Relaxed structures: P63/mmc LiNbO2(0001) on Pnma Ca2Si(001)

10 cells of LiNbO2(0001) on 2 of Ca2Si(001), with [01-10] along [010]; the film is strained by +4.8% and −4.1% in the plane and +0.2% along its normal. The learned potential PET-MAD placed the film on the substrate, for up to three pairs of terminations. DFT then relaxed up to 6 Å on each side of the interface, with the rest of the substrate held and the rest of the film rigid, and the same atoms of each slab alone.

The interface (40 Ca, 40 Li, 40 Nb, 80 O and 20 Si atoms), relaxed in r2SCAN+rVV10:
220
Lattice="4.809 0 0 0 15.1796 0 0 0 56" pbc="T T F"
Ca 3.606 3.542 6.628
Ca 3.606 11.131 6.628
Si 1.2 1.941 7.258
Ca 1.194 6.577 7.273
Si 1.2 9.531 7.258
Ca 1.194 14.166 7.273
Ca 3.605 1.074 8.746
Ca 3.605 8.664 8.746
Si 3.599 5.679 8.902
Si 3.599 13.269 8.902
Ca 1.201 3.678 9.651
Ca 1.201 11.268 9.651
Ca 1.206 7.482 10.92
Ca 1.206 15.071 10.92
Si 3.607 1.921 11.592
Si 3.607 9.511 11.592
Ca 3.607 4.967 11.852
Ca 3.607 12.557 11.852
Ca 1.202 2.623 13.205
Ca 1.202 10.213 13.205
Si 1.202 5.669 13.465
Si 1.202 13.259 13.465
Ca 3.607 0.145 14.136
Ca 3.607 7.735 14.136
Ca 3.607 3.94 15.421
Ca 3.607 11.53 15.421
Si 1.202 1.874 16.091
Si 1.202 9.464 16.091
Ca 1.202 6.418 16.352
Ca 1.202 14.008 16.352
Ca 3.607 1.172 17.704
Ca 3.607 8.762 17.704
Si 3.607 5.716 17.964
Si 3.607 13.306 17.964
Ca 1.202 3.65 18.635
Ca 1.202 11.239 18.635
Ca 1.202 7.444 19.92
Ca 1.202 15.034 19.92
Si 3.607 1.921 20.59
Si 3.607 9.511 20.59
Ca 3.607 4.967 20.851
Ca 3.607 12.557 20.851
Ca 1.202 2.623 22.203
Ca 1.202 10.213 22.203
Si 1.202 5.669 22.463
Si 1.202 13.259 22.463
Ca 3.611 0.123 23.122
Ca 3.606 7.708 23.085
Ca 3.599 3.892 24.289
Ca 3.616 11.48 24.59
Si 1.143 1.904 24.989
Si 1.2 9.329 25.139
Ca 1.202 6.139 25.366
Ca 1.199 14.13 25.45
Ca 3.518 1.512 26.623
Ca 3.597 8.395 26.562
Si 3.609 5.388 26.951
Si 3.624 13.321 26.959
Ca 1.236 11.717 28.084
Ca 1.213 4.941 28.633
Li 3.983 14.979 29.127
Li 3.646 3.399 29.335
Li 3.654 6.55 29.291
Li 3.644 9.531 29.441
Li 3.639 12.606 29.395
O 2.89 1.939 30.32
O 0.443 3.472 30.325
O 2.858 4.95 30.336
O 0.442 6.428 30.347
O 2.888 7.992 30.319
O 0.437 9.523 30.35
O 2.854 11.035 30.281
O 0.459 12.508 30.335
O 0.435 0.371 30.391
O 2.898 14.034 30.387
Nb 2.076 0.395 31.625
Nb 4.482 1.9 31.644
Nb 2.05 9.504 31.642
Nb 2.061 3.42 31.659
Nb 4.468 4.947 31.689
Nb 2.059 6.474 31.661
Nb 4.479 7.986 31.661
Nb 4.474 11.017 31.666
Nb 2.066 12.538 31.664
Nb 4.494 14.053 31.695
O 0.481 0.401 32.982
O 2.865 1.906 32.965
O 0.454 3.421 32.985
O 2.849 4.95 32.993
O 0.457 6.473 32.992
O 2.857 7.989 32.973
O 0.454 9.496 32.983
O 2.853 11.009 32.978
O 0.464 12.522 32.997
O 2.864 14.057 32.99
Li 3.7 0.394 34.246
Li 1.298 1.894 34.245
Li 3.704 3.412 34.257
Li 1.306 4.937 34.267
Li 3.702 6.464 34.265
Li 1.3 7.987 34.262
Li 3.696 9.506 34.254
Li 1.301 11.025 34.259
Li 3.704 12.543 34.262
Li 1.314 14.067 34.263
O 2.144 0.389 35.535
O 4.548 1.907 35.535
O 2.144 3.425 35.535
O 4.548 4.943 35.535
O 2.144 6.461 35.535
O 4.548 7.979 35.535
O 2.144 9.497 35.535
O 4.548 11.015 35.535
O 2.144 12.533 35.535
O 4.548 14.051 35.535
Nb 0.526 0.388 36.858
Nb 2.931 1.906 36.858
Nb 0.526 3.424 36.858
Nb 2.931 4.942 36.858
Nb 0.526 6.46 36.858
Nb 2.931 7.978 36.858
Nb 0.526 9.496 36.858
Nb 2.931 11.014 36.858
Nb 0.526 12.532 36.858
Nb 2.931 14.05 36.858
O 2.143 0.387 38.181
O 4.547 1.905 38.181
O 2.143 3.423 38.181
O 4.547 4.941 38.181
O 2.143 6.459 38.181
O 4.547 7.977 38.181
O 2.143 9.495 38.181
O 4.547 11.013 38.181
O 2.143 12.531 38.181
O 4.547 14.049 38.181
Li 3.727 0.388 39.455
Li 1.322 1.906 39.455
Li 3.727 3.424 39.455
Li 1.322 4.942 39.455
Li 3.727 6.46 39.455
Li 1.322 7.978 39.455
Li 3.727 9.496 39.455
Li 1.322 11.014 39.455
Li 3.727 12.532 39.455
Li 1.322 14.05 39.455
O 0.501 0.386 40.73
O 2.906 1.904 40.73
O 0.501 3.422 40.73
O 2.906 4.94 40.73
O 0.501 6.458 40.73
O 2.906 7.976 40.73
O 0.501 9.494 40.73
O 2.906 11.012 40.73
O 0.501 12.53 40.73
O 2.906 14.048 40.73
Nb 2.12 0.386 42.052
Nb 4.524 1.904 42.052
Nb 2.12 3.422 42.052
Nb 4.524 4.94 42.052
Nb 2.12 6.458 42.052
Nb 4.524 7.976 42.052
Nb 2.12 9.494 42.052
Nb 4.524 11.012 42.052
Nb 2.12 12.53 42.052
Nb 4.524 14.048 42.052
O 0.502 0.387 43.374
O 2.906 1.905 43.374
O 0.502 3.423 43.374
O 2.906 4.941 43.374
O 0.502 6.459 43.374
O 2.906 7.977 43.374
O 0.502 9.495 43.374
O 2.906 11.013 43.374
O 0.502 12.531 43.374
O 2.906 14.049 43.374
Li 3.739 0.388 44.648
Li 1.342 1.904 44.647
Li 3.739 3.424 44.648
Li 1.342 4.94 44.647
Li 3.739 6.46 44.648
Li 1.342 7.976 44.647
Li 3.739 9.496 44.648
Li 1.342 11.011 44.647
Li 3.739 12.532 44.648
Li 1.342 14.047 44.647
O 2.169 0.392 45.916
O 4.556 1.91 45.891
O 2.169 3.428 45.916
O 4.556 4.946 45.891
O 2.169 6.464 45.916
O 4.556 7.981 45.891
O 2.169 9.5 45.916
O 4.556 11.018 45.891
O 2.169 12.536 45.916
O 4.556 14.053 45.891
Nb 0.531 0.389 47.21
Nb 2.959 1.908 47.244
Nb 0.531 3.425 47.21
Nb 2.959 4.944 47.244
Nb 0.531 6.461 47.21
Nb 2.959 7.98 47.244
Nb 0.531 9.497 47.21
Nb 2.959 11.016 47.244
Nb 0.531 12.533 47.21
Nb 2.959 14.052 47.244
O 4.578 1.906 48.51
O 4.578 4.942 48.51
O 4.578 7.978 48.51
O 4.578 11.014 48.51
O 4.578 14.05 48.51
O 2.138 0.389 48.579
O 2.138 3.425 48.579
O 2.138 6.461 48.579
O 2.138 9.497 48.579
O 2.138 12.533 48.579
Li 1.353 1.909 49.423
Li 1.353 4.945 49.423
Li 1.353 7.981 49.423
Li 1.353 11.017 49.423
Li 1.353 14.053 49.423

The strained slab of P63/mmc LiNbO2(0001) alone (40 Li, 40 Nb and 80 O atoms), relaxed in r2SCAN+rVV10:
160
Lattice="4.809 0 0 0 15.1796 0 0 0 33.6" pbc="T T F"
Li 3.641 0.377 6.776
Li 3.641 3.413 6.776
Li 3.641 6.449 6.776
Li 3.641 9.484 6.776
Li 3.641 12.52 6.776
O 0.419 0.377 7.722
O 2.878 1.895 7.651
O 0.419 3.413 7.723
O 2.878 4.931 7.651
O 0.419 6.449 7.723
O 2.878 7.966 7.651
O 0.419 9.484 7.723
O 2.878 11.002 7.651
O 0.419 12.52 7.722
O 2.878 14.038 7.651
Nb 2.039 0.377 8.99
Nb 4.465 1.894 9.021
Nb 2.039 3.413 8.99
Nb 4.465 4.93 9.021
Nb 2.039 6.449 8.99
Nb 4.465 7.966 9.021
Nb 2.039 9.485 8.99
Nb 4.465 11.002 9.021
Nb 2.039 12.521 8.99
Nb 4.465 14.038 9.021
O 0.446 0.377 10.338
O 2.837 1.895 10.322
O 0.446 3.413 10.338
O 2.837 4.931 10.322
O 0.446 6.448 10.338
O 2.837 7.966 10.322
O 0.446 9.484 10.338
O 2.837 11.002 10.322
O 0.446 12.52 10.338
O 2.837 14.038 10.321
Li 3.676 0.38 11.598
Li 1.282 1.898 11.602
Li 3.677 3.416 11.598
Li 1.282 4.934 11.602
Li 3.677 6.452 11.598
Li 1.283 7.97 11.602
Li 3.677 9.488 11.598
Li 1.282 11.006 11.602
Li 3.677 12.524 11.598
Li 1.282 14.042 11.602
O 2.115 0.377 12.88
O 4.52 1.895 12.88
O 2.115 3.413 12.88
O 4.52 4.931 12.88
O 2.115 6.449 12.88
O 4.52 7.967 12.88
O 2.115 9.485 12.88
O 4.52 11.003 12.88
O 2.115 12.521 12.88
O 4.52 14.039 12.88
Nb 0.498 0.376 14.203
Nb 2.902 1.894 14.203
Nb 0.498 3.412 14.203
Nb 2.902 4.93 14.203
Nb 0.498 6.448 14.203
Nb 2.902 7.966 14.203
Nb 0.498 9.484 14.203
Nb 2.902 11.002 14.203
Nb 0.498 12.52 14.203
Nb 2.902 14.038 14.203
O 2.114 0.375 15.526
O 4.519 1.893 15.526
O 2.114 3.411 15.526
O 4.519 4.929 15.526
O 2.114 6.447 15.526
O 4.519 7.965 15.526
O 2.114 9.483 15.526
O 4.519 11.001 15.526
O 2.114 12.519 15.526
O 4.519 14.037 15.526
Li 3.698 0.376 16.8
Li 1.294 1.894 16.8
Li 3.698 3.412 16.8
Li 1.294 4.93 16.8
Li 3.698 6.448 16.8
Li 1.294 7.966 16.8
Li 3.698 9.484 16.8
Li 1.294 11.002 16.8
Li 3.698 12.52 16.8
Li 1.294 14.037 16.8
O 0.473 0.374 18.075
O 2.877 1.892 18.075
O 0.473 3.41 18.075
O 2.877 4.928 18.075
O 0.473 6.446 18.075
O 2.877 7.964 18.075
O 0.473 9.482 18.075
O 2.877 11 18.075
O 0.473 12.518 18.075
O 2.877 14.036 18.075
Nb 2.091 0.374 19.397
Nb 4.496 1.892 19.397
Nb 2.091 3.41 19.397
Nb 4.496 4.928 19.397
Nb 2.091 6.446 19.397
Nb 4.496 7.964 19.397
Nb 2.091 9.482 19.397
Nb 4.496 11 19.397
Nb 2.091 12.518 19.397
Nb 4.496 14.036 19.397
O 0.473 0.375 20.719
O 2.878 1.893 20.719
O 0.473 3.411 20.719
O 2.878 4.929 20.719
O 0.473 6.447 20.719
O 2.878 7.965 20.719
O 0.473 9.483 20.719
O 2.878 11.001 20.719
O 0.473 12.519 20.719
O 2.878 14.037 20.719
Li 3.71 0.376 21.993
Li 1.313 1.892 21.992
Li 3.71 3.412 21.993
Li 1.313 4.928 21.992
Li 3.71 6.448 21.993
Li 1.313 7.963 21.992
Li 3.71 9.484 21.993
Li 1.313 10.999 21.992
Li 3.71 12.52 21.993
Li 1.313 14.035 21.992
O 4.527 1.898 23.236
O 4.527 4.934 23.236
O 4.527 7.969 23.236
O 4.527 11.005 23.236
O 4.527 14.041 23.236
O 2.141 0.38 23.262
O 2.141 3.416 23.262
O 2.141 6.452 23.262
O 2.141 9.488 23.262
O 2.141 12.524 23.262
Nb 0.503 0.377 24.555
Nb 2.931 1.896 24.589
Nb 0.503 3.413 24.555
Nb 2.931 4.932 24.589
Nb 0.503 6.449 24.555
Nb 2.931 7.968 24.589
Nb 0.503 9.485 24.555
Nb 2.931 11.004 24.589
Nb 0.503 12.521 24.555
Nb 2.931 14.04 24.589
O 2.109 0.377 25.924
O 4.55 1.894 25.855
O 2.109 3.413 25.924
O 4.55 4.93 25.855
O 2.109 6.449 25.924
O 4.55 7.966 25.855
O 2.109 9.485 25.924
O 4.55 11.002 25.855
O 2.109 12.521 25.924
O 4.55 14.038 25.855
Li 1.325 1.897 26.769
Li 1.325 4.933 26.769
Li 1.325 7.968 26.769
Li 1.325 11.004 26.769
Li 1.325 14.04 26.769
